Relaxed point defects in CaTiO3 (Pnma)

Each is one defect in a periodic cell, named by the atoms that it adds and removes. Nearby atoms may have rearranged, and its site needn't be the most stable one. Unless it was free, the lattice is the bulk crystal's, which may come from another functional.

One interstitial Cu atom (Ca16CuO48Ti16, charge +1), loosely relaxed in r2SCAN:
81
Lattice="0 0 10.7247 -5.4507 -7.6239 5.3623 5.4507 -7.6239 5.3623" pbc="T T T"
Ti 2.666 -3.772 2.672
Ca -0.217 -1.891 2.733
O 1.152 -3.487 3.808
O -1.541 -3.569 4.26
O 0.112 -5.726 4.982
Ti 0.037 -7.667 5.394
Ca -2.118 -5.723 5.374
Ca 2.802 -5.723 5.366
Ti 0.033 -3.778 5.402
O 0.141 -1.915 5.805
O -3.785 -7.414 6.401
O 1.629 -7.374 6.512
O 1.625 -4.079 6.513
O 4.35 -7.364 6.934
O -1.079 -7.321 6.926
O -1.083 -4.133 6.926
O -2.666 -9.512 7.608
O 2.871 -9.552 7.698
Ca 0.252 -5.724 8.02
Ti 2.682 -11.452 8.087
Ca -0.289 -9.476 8.101
Ti 2.698 -7.663 8.06
Ti -2.791 -7.604 8.054
Ti 2.689 -3.781 8.064
Ca -0.293 -1.971 8.099
O -2.864 -5.727 8.405
O 2.734 -5.725 8.458
O 1.105 -11.118 9.149
O -4.314 -7.894 9.186
O 1.168 -7.919 9.174
O 1.167 -3.525 9.174
O -1.646 -11.009 9.604
O -1.583 -7.903 9.59
O 3.91 -7.906 9.631
O -1.587 -3.551 9.588
O -0.411 -13.351 10.136
O -0.089 -5.725 10.307
Ti -0.156 -11.338 10.67
Ca 2.463 -9.567 10.661
Ca -2.957 -9.449 10.734
Ti -0.051 -7.601 10.748
Ca -2.547 -5.726 10.746
Ti -0.053 -3.851 10.749
Ti 5.413 -7.657 10.806
Ca 2.893 -5.72 10.813
O 0.058 -9.503 11.119
O 0.058 -1.949 11.123
Cu 0.973 -13.352 11.365
O 1.658 -11.665 11.762
O -3.843 -7.343 11.873
O 1.566 -7.34 11.853
O 1.56 -4.112 11.859
O -1.107 -11.71 12.29
O 4.314 -7.415 12.343
O -1.154 -7.303 12.278
O -1.157 -4.146 12.274
O 2.781 -9.57 12.97
O -2.583 -9.523 13.06
Ti 2.658 -11.452 13.411
Ti 2.663 -7.657 13.398
Ti -2.764 -7.618 13.448
Ca 0.217 -5.721 13.377
Ca -0.219 -9.558 13.456
Ca -0.18 -13.341 13.692
O 2.628 -5.732 13.767
O -2.84 -5.725 13.878
O 1.133 -11.189 14.547
O -4.349 -7.958 14.516
O 1.153 -7.971 14.53
O -1.541 -11.173 14.988
O 3.805 -8.065 14.967
O -1.544 -7.887 14.99
O -0.112 -13.353 15.904
Ca -2.988 -9.507 16.023
Ti 5.294 -7.743 16.032
Ca 2.494 -9.623 16.097
Ti -0.038 -11.413 16.168
O 0.14 -9.539 16.53
O 1.605 -11.734 17.233
O -1.144 -11.673 17.698
Ca 0.207 -13.349 18.659

One interstitial Cu atom (Ca16CuO48Ti16, charge +3), loosely relaxed in r2SCAN:
81
Lattice="0 0 10.7247 -5.4507 -7.6239 5.3623 5.4507 -7.6239 5.3623" pbc="T T T"
Ca -0.161 -1.83 2.686
O 1.169 -3.51 3.801
O -1.474 -3.366 4.163
O -0.106 -5.734 4.947
Ti 0.135 -3.84 5.315
Ca -2.517 -6.261 5.359
Ca 2.957 -5.714 5.434
O 0.107 -1.902 5.791
O 1.568 -7.29 6.489
O 1.518 -4.126 6.524
O -3.953 -7.436 6.599
O -1.43 -4.154 6.629
O -1.148 -7.384 6.921
O 4.259 -7.281 6.865
O 2.806 -9.497 7.639
O -2.589 -9.558 7.671
Ti 2.731 -7.617 8.007
Ca 0.183 -5.747 7.993
Ca -0.142 -9.483 8.118
Ti -2.693 -7.615 8.104
Ti 2.719 -3.816 8.106
Ca -0.204 -1.821 8.107
O 2.61 -5.67 8.432
O -2.782 -5.741 8.46
O -4.237 -7.947 9.238
O 1.181 -7.847 9.191
O 1.157 -3.457 9.169
O 1.428 -11.084 9.455
O 3.982 -7.792 9.495
O -1.539 -3.514 9.527
O -1.506 -11.095 9.59
O -1.545 -7.932 9.619
O -0.096 -13.319 10.313
O -0.13 -5.685 10.308
Ti -0.01 -15.211 10.732
Cu 2.727 -11.428 10.723
Ca -2.931 -9.512 10.678
Ti -5.399 -7.635 10.739
Ti -0.02 -7.582 10.749
Ti 0.049 -3.803 10.703
Ti -0.115 -11.39 10.789
Ca 2.574 -8.953 10.769
Ca -2.534 -5.73 10.77
Ca 2.989 -5.68 10.75
O 0.034 -1.908 11.088
O 0.136 -9.498 11.163
O 1.603 -4.087 11.839
O 1.488 -11.857 11.936
O -3.878 -7.313 11.907
O 1.556 -7.223 11.886
O 4.248 -7.371 12.231
O -1.151 -11.718 12.306
O -1.149 -7.286 12.278
O -1.132 -4.091 12.26
O -2.619 -9.52 12.987
O 2.781 -9.548 12.999
Ti -2.654 -3.841 13.295
Ca 0.195 -13.403 13.417
Ti -2.689 -7.659 13.379
Ca 0.234 -5.705 13.361
Ti 2.682 -11.388 13.527
Ca -0.203 -9.527 13.469
Ti 2.726 -7.557 13.469
O -2.753 -5.686 13.844
O 2.643 -5.704 13.849
O 1.156 -11.146 14.566
O -4.233 -7.858 14.598
O 1.172 -7.947 14.552
O -1.534 -8.004 14.949
O 3.901 -7.915 14.924
O -1.577 -11.143 14.996
O -0.025 -13.318 15.741
Ti -0.013 -11.429 16.125
Ca -2.964 -9.549 16.078
Ca 2.571 -9.502 16.059
Ti 0.067 -7.659 16.084
O 0.16 -9.547 16.525
O 1.567 -11.727 17.296
O -1.126 -11.77 17.67
Ca 0.244 -13.407 18.732
Ti -2.685 -11.406 18.726

One interstitial Cu atom (Ca16CuO48Ti16, charge +2, atomic moments summing to 0.9 μB), loosely relaxed in r2SCAN:
81
Lattice="0 0 10.7247 -5.4507 -7.6239 5.3623 5.4507 -7.6239 5.3623" pbc="T T T"
Ti 2.659 -3.811 2.683
Ca -0.227 -1.9 2.732
O 1.164 -3.479 3.807
O -1.543 -3.568 4.235
O 0.076 -5.726 4.966
Ca -2.157 -5.724 5.238
Ti 0.017 -7.659 5.397
Ca 2.913 -5.723 5.413
Ti 0.016 -3.789 5.399
O 0.113 -1.922 5.8
O -3.825 -7.521 6.365
O 1.621 -7.363 6.494
O 1.618 -4.091 6.496
O 4.346 -7.353 6.925
O -1.119 -7.303 6.903
O -1.122 -4.149 6.902
O -2.636 -9.534 7.617
O 2.875 -9.54 7.68
Ti 2.659 -7.672 8.049
Ca 0.256 -5.724 7.981
Ti 2.658 -3.775 8.049
Ti 2.668 -11.442 8.062
Ca -0.271 -9.499 8.096
Ti -2.79 -7.693 8.061
Ca -0.272 -1.949 8.098
O -3.119 -5.726 8.182
O 2.668 -5.726 8.449
O 1.115 -11.11 9.127
O -4.299 -7.933 9.188
O 1.16 -7.941 9.17
O 1.16 -3.512 9.17
O -1.612 -11.135 9.612
O -1.613 -7.852 9.559
O 3.917 -7.851 9.614
O -1.613 -3.599 9.559
O -0.097 -5.725 10.271
O -0.016 -13.35 10.39
Ca 2.491 -9.528 10.646
Ti -0.108 -11.326 10.703
Ca -2.954 -9.489 10.714
Ca -2.611 -5.725 10.71
Ti 5.419 -7.662 10.82
Ti -0.048 -7.576 10.759
Ca 2.892 -5.722 10.822
Ti -0.05 -3.871 10.758
O 0.026 -9.491 11.092
O 0.025 -1.958 11.09
O 1.624 -11.553 11.728
O -3.834 -7.382 11.848
Cu 1.22 -13.349 11.902
O 1.556 -7.328 11.854
O 1.552 -4.122 11.857
O -1.109 -11.722 12.283
O 4.31 -7.394 12.341
O -1.153 -7.302 12.256
O -1.157 -4.15 12.253
O -2.576 -9.536 13.043
O 2.813 -9.542 12.982
Ti 2.66 -11.378 13.423
Ti -2.781 -7.629 13.426
Ti 2.66 -7.634 13.409
Ca 0.202 -5.722 13.373
Ca -0.226 -9.549 13.457
Ca -0.411 -13.346 13.795
O -2.848 -5.726 13.8
O 2.64 -5.726 13.794
O 1.149 -11.146 14.549
O -4.336 -7.966 14.489
O 1.163 -7.974 14.53
O -1.534 -11.229 14.974
O -1.545 -7.885 14.962
O 3.836 -7.94 14.977
O -0.047 -13.351 15.943
Ca -2.96 -9.545 16.007
Ca 2.494 -9.583 16.076
Ti 5.342 -7.746 16.065
Ti -0.032 -11.411 16.182
O 0.112 -9.531 16.523
O 1.615 -11.694 17.21
O -1.145 -11.685 17.699
Ca 0.192 -13.349 18.743
